Relaxed crystal structures

Ba7B4S13 (C2/c), relaxed in r2SCAN+rVV10:
{"group": "C2/c", "cell": {"a": 10.143, "b": 23.911, "c": 10.147, "beta": 90.16}, "sites": [["Ba", "4e", 0, 0.0021, 0.25], ["Ba", "4e", 0, 0.5095, 0.25], ["Ba", "4e", 0, 0.832, 0.25], ["Ba", "8f", 0.1058, 0.3278, 0.0304], ["Ba", "8f", 0.2201, 0.1749, 0.356], ["B", "8f", 0.0992, 0.1167, 0.0676], ["B", "8f", 0.1801, 0.3881, 0.3498], ["S", "4e", 0, 0.7044, 0.25], ["S", "8f", 0.0448, 0.0818, 0.4986], ["S", "8f", 0.0979, 0.1941, 0.0614], ["S", "8f", 0.101, 0.4245, 0.4854], ["S", "8f", 0.1874, 0.3104, 0.347], ["S", "8f", 0.2345, 0.08, 0.1472], ["S", "8f", 0.2426, 0.4234, 0.2053]]}

Li3BS3 (Pnma), relaxed in r2SCAN+rVV10:
{"group": "Pnma", "cell": {"a": 8.066, "b": 10.037, "c": 6.125}, "sites": [["Li", "4c", 0.0057, 0.25, 0.0498], ["Li", "8d", 0.1717, 0.5087, 0.6005], ["B", "4c", 0.3824, 0.25, 0.8816], ["S", "4c", 0.2978, 0.25, 0.1591], ["S", "8d", 0.0756, 0.5931, 0.2399]]}
